Relaxed structures: R-3m Bi2Te2Se(0001) on Pmn21 Cu2HgSiS4(010)

6 cells of Bi2Te2Se(0001) on 2 of Cu2HgSiS4(010), with [10-10] along [100]; the film is strained by +1.6% and −3.3% in the plane and +2.0% along its normal. The learned potential PET-MAD placed the film on the substrate, for up to three pairs of terminations. DFT then relaxed up to 6 Å on each side of the interface, with the rest of the substrate held and the rest of the film rigid, and the same atoms of each slab alone.

The interface (36 Bi, 32 Cu, 16 Hg, 64 S, 18 Se, 16 Si and 36 Te atoms), relaxed in r2SCAN+rVV10:
218
Lattice="0 7.58 0 -12.498 0 0 0 0 69.12" pbc="T T F"
S -7.129 1.705 7.143
S -0.88 1.705 7.143
S -7.134 5.898 7.134
S -0.885 5.898 7.134
S -10.461 0.006 7.774
S -4.212 0.006 7.774
Cu -9.2 1.817 7.907
Cu -2.951 1.817 7.907
Cu -9.204 5.772 7.9
Cu -2.955 5.772 7.9
Si -6.332 0.009 8.144
Si -0.083 0.009 8.144
Hg -6.313 3.809 8.32
Hg -0.064 3.809 8.32
S -9.999 3.794 8.536
S -3.75 3.794 8.536
Hg -9.321 0.004 10.231
Hg -3.072 0.004 10.231
S -6.771 0.001 10.268
S -0.522 0.001 10.268
Si -9.4 3.795 10.595
Si -3.151 3.795 10.595
S -7.271 3.791 10.752
S -1.022 3.791 10.752
Cu -12.494 5.706 11.448
Cu -6.245 5.706 11.448
Cu -12.497 1.874 11.451
Cu -6.248 1.874 11.451
S -10.223 2.069 11.562
S -3.973 2.069 11.562
S -10.219 5.523 11.561
S -3.97 5.523 11.561
S -7.096 1.689 13.586
S -0.847 1.689 13.586
S -7.096 5.891 13.586
S -0.847 5.891 13.586
Cu -9.366 1.909 13.683
Cu -3.117 1.909 13.683
Cu -9.366 5.671 13.683
Cu -3.117 5.671 13.683
S -10.392 0 14.414
S -4.143 0 14.414
Si -6.273 0 14.611
Si -0.024 0 14.611
Hg -12.456 3.79 14.795
Hg -6.207 3.79 14.795
S -9.921 3.79 14.864
S -3.671 3.79 14.864
S -6.796 0 16.693
S -0.547 0 16.693
Hg -9.332 0 16.762
Hg -3.083 0 16.762
Si -9.398 3.79 16.946
Si -3.149 3.79 16.946
S -7.268 3.79 17.143
S -1.019 3.79 17.143
Cu -12.49 1.881 17.874
Cu -6.241 1.881 17.874
Cu -12.49 5.699 17.874
Cu -6.241 5.699 17.874
S -10.221 2.101 17.971
S -3.972 2.101 17.971
S -10.221 5.479 17.971
S -3.972 5.479 17.971
S -7.096 1.689 20.006
S -0.847 1.689 20.006
S -7.096 5.891 20.006
S -0.847 5.891 20.006
Cu -9.366 1.909 20.103
Cu -3.117 1.909 20.103
Cu -9.366 5.671 20.103
Cu -3.117 5.671 20.103
S -10.392 0 20.834
S -4.143 0 20.834
Si -6.273 0 21.031
Si -0.024 0 21.031
Hg -12.456 3.79 21.215
Hg -6.207 3.79 21.215
S -9.921 3.79 21.284
S -3.671 3.79 21.284
S -6.796 0 23.113
S -0.547 0 23.113
Hg -9.332 0 23.182
Hg -3.083 0 23.182
Si -9.398 3.79 23.366
Si -3.149 3.79 23.366
S -7.268 3.79 23.563
S -1.019 3.79 23.563
Cu -12.49 1.881 24.294
Cu -6.241 1.881 24.294
Cu -12.49 5.699 24.294
Cu -6.241 5.699 24.294
S -10.221 2.101 24.391
S -3.972 2.101 24.391
S -10.221 5.479 24.391
S -3.972 5.479 24.391
S -7.085 1.711 26.425
S -0.843 1.716 26.42
S -7.086 5.868 26.424
S -0.843 5.864 26.419
Cu -9.356 1.903 26.522
Cu -3.114 1.901 26.524
Cu -9.357 5.672 26.523
Cu -3.114 5.679 26.523
S -10.4 7.578 27.215
S -4.133 -0.001 27.257
Si -6.261 -0.001 27.412
Si -0.029 0 27.4
Hg -12.464 3.79 27.728
S -9.911 3.787 27.669
Hg -6.198 3.79 27.71
S -3.645 3.791 27.686
S -6.847 7.579 29.484
S -0.616 7.578 29.471
Hg -9.402 0.006 29.608
Hg -3.179 7.578 29.692
Si -9.453 3.791 29.772
Si -3.193 3.791 29.792
S -7.318 3.79 30.12
Cu -12.328 1.959 30.166
Cu -6.076 1.973 30.161
S -1.055 3.787 30.153
Cu -12.328 5.614 30.157
Cu -6.073 5.606 30.163
S -10.213 2.086 30.795
S -3.973 2.111 30.834
S -10.212 5.499 30.786
S -3.972 5.467 30.843
Te -8.378 0.013 33.725
Te -0.066 0.02 33.696
Te -4.243 0.022 33.786
Te -10.498 3.804 33.833
Te -6.309 3.8 33.757
Te -2.129 3.794 33.777
Bi -8.388 2.494 35.531
Bi -4.228 2.514 35.532
Bi -10.48 6.307 35.505
Bi -6.32 6.288 35.527
Bi -2.136 6.291 35.509
Bi -0.072 2.492 35.553
Se -10.471 1.205 37.4
Se -6.309 1.191 37.394
Se -2.155 1.187 37.401
Se -8.407 4.991 37.38
Se -4.221 5.006 37.382
Se -0.059 4.989 37.377
Bi -10.477 3.676 39.258
Bi -6.311 3.676 39.258
Bi -2.145 3.676 39.258
Bi -8.394 7.466 39.258
Bi -4.228 7.466 39.258
Bi -0.062 7.466 39.258
Te -8.394 2.379 41.033
Te -4.229 2.379 41.033
Te -0.062 2.379 41.033
Te -10.477 6.169 41.033
Te -6.311 6.169 41.033
Te -2.146 6.169 41.033
Te -10.478 1.214 44.268
Te -6.312 1.214 44.268
Te -2.146 1.214 44.268
Te -8.395 5.004 44.268
Te -4.229 5.004 44.268
Te -0.063 5.004 44.268
Bi -10.477 3.707 46.044
Bi -6.311 3.707 46.044
Bi -2.145 3.707 46.044
Bi -8.394 7.497 46.044
Bi -4.228 7.497 46.044
Bi -0.062 7.497 46.044
Se -8.395 2.429 47.91
Se -4.229 2.429 47.91
Se -0.063 2.429 47.91
Se -10.478 6.218 47.91
Se -6.312 6.218 47.91
Se -2.146 6.218 47.91
Bi -10.477 1.149 49.775
Bi -6.311 1.149 49.775
Bi -2.145 1.149 49.775
Bi -8.394 4.939 49.775
Bi -4.228 4.939 49.775
Bi -0.062 4.939 49.775
Te -10.477 3.642 51.55
Te -6.311 3.642 51.55
Te -2.146 3.642 51.55
Te -8.394 7.432 51.55
Te -4.229 7.432 51.55
Te -0.062 7.432 51.55
Te -8.395 2.477 54.785
Te -4.229 2.477 54.785
Te -0.063 2.477 54.785
Te -10.478 6.267 54.785
Te -6.312 6.267 54.785
Te -2.146 6.267 54.785
Bi -10.477 1.18 56.561
Bi -6.311 1.18 56.561
Bi -2.145 1.18 56.561
Bi -8.394 4.97 56.561
Bi -4.228 4.97 56.561
Bi -0.062 4.97 56.561
Se -10.472 3.659 58.41
Se -6.306 3.659 58.41
Se -2.14 3.659 58.41
Se -8.389 7.449 58.41
Se -4.223 7.449 58.41
Se -0.057 7.449 58.41
Bi -8.387 2.352 60.266
Bi -4.221 2.352 60.266
Bi -0.056 2.352 60.266
Bi -10.47 6.142 60.266
Bi -6.304 6.142 60.266
Bi -2.139 6.142 60.266
Te -10.472 1.048 62.035
Te -6.306 1.048 62.035
Te -2.14 1.048 62.035
Te -8.389 4.838 62.035
Te -4.223 4.838 62.035
Te -0.057 4.838 62.035

The strained slab of R-3m Bi2Te2Se(0001) alone (36 Bi, 18 Se and 36 Te atoms), relaxed in r2SCAN+rVV10:
90
Lattice="0 7.58 0 -12.498 0 0 0 0 43.2" pbc="T T F"
Te -8.395 0.016 7.465
Te -4.229 0.016 7.465
Te -0.063 0.016 7.465
Te -10.478 3.806 7.465
Te -6.312 3.806 7.466
Te -2.145 3.807 7.465
Bi -8.394 2.509 9.226
Bi -4.228 2.51 9.226
Bi -0.063 2.509 9.226
Bi -10.478 6.299 9.226
Bi -6.311 6.3 9.226
Bi -2.145 6.3 9.227
Se -10.478 1.196 11.094
Se -6.311 1.197 11.093
Se -2.146 1.196 11.094
Se -8.395 4.986 11.094
Se -4.229 4.986 11.094
Se -0.063 4.987 11.094
Bi -10.478 3.668 12.957
Bi -6.312 3.668 12.957
Bi -2.146 3.668 12.957
Bi -8.395 7.458 12.957
Bi -4.229 7.458 12.957
Bi -0.063 7.458 12.957
Te -8.395 2.371 14.732
Te -4.229 2.371 14.732
Te -0.063 2.371 14.732
Te -10.478 6.161 14.732
Te -6.312 6.161 14.732
Te -2.146 6.161 14.732
Te -10.479 1.206 17.967
Te -6.313 1.206 17.967
Te -2.147 1.206 17.967
Te -8.396 4.996 17.967
Te -4.23 4.996 17.967
Te -0.064 4.996 17.967
Bi -10.478 3.699 19.743
Bi -6.312 3.699 19.743
Bi -2.146 3.699 19.743
Bi -8.395 7.489 19.743
Bi -4.229 7.489 19.743
Bi -0.063 7.489 19.743
Se -8.396 2.421 21.61
Se -4.23 2.421 21.61
Se -0.064 2.421 21.61
Se -10.478 6.211 21.61
Se -6.313 6.211 21.61
Se -2.147 6.211 21.61
Bi -10.478 1.142 23.474
Bi -6.312 1.142 23.474
Bi -2.146 1.142 23.474
Bi -8.395 4.932 23.474
Bi -4.229 4.932 23.474
Bi -0.063 4.932 23.474
Te -10.478 3.635 25.249
Te -6.312 3.635 25.249
Te -2.146 3.635 25.249
Te -8.395 7.425 25.249
Te -4.229 7.425 25.249
Te -0.063 7.425 25.249
Te -8.396 2.47 28.484
Te -4.23 2.47 28.484
Te -0.064 2.47 28.484
Te -10.479 6.26 28.484
Te -6.313 6.26 28.484
Te -2.147 6.26 28.484
Bi -10.478 1.173 30.261
Bi -6.312 1.173 30.261
Bi -2.146 1.173 30.261
Bi -8.395 4.963 30.261
Bi -4.229 4.963 30.261
Bi -0.063 4.963 30.261
Se -10.472 3.652 32.109
Se -6.306 3.652 32.109
Se -2.14 3.652 32.109
Se -8.389 7.442 32.109
Se -4.223 7.442 32.109
Se -0.057 7.442 32.109
Bi -8.388 2.345 33.965
Bi -4.222 2.345 33.965
Bi -0.056 2.345 33.965
Bi -10.471 6.135 33.965
Bi -6.305 6.135 33.965
Bi -2.139 6.135 33.965
Te -10.472 1.041 35.734
Te -6.306 1.041 35.734
Te -2.14 1.041 35.734
Te -8.389 4.831 35.734
Te -4.223 4.831 35.734
Te -0.057 4.831 35.734
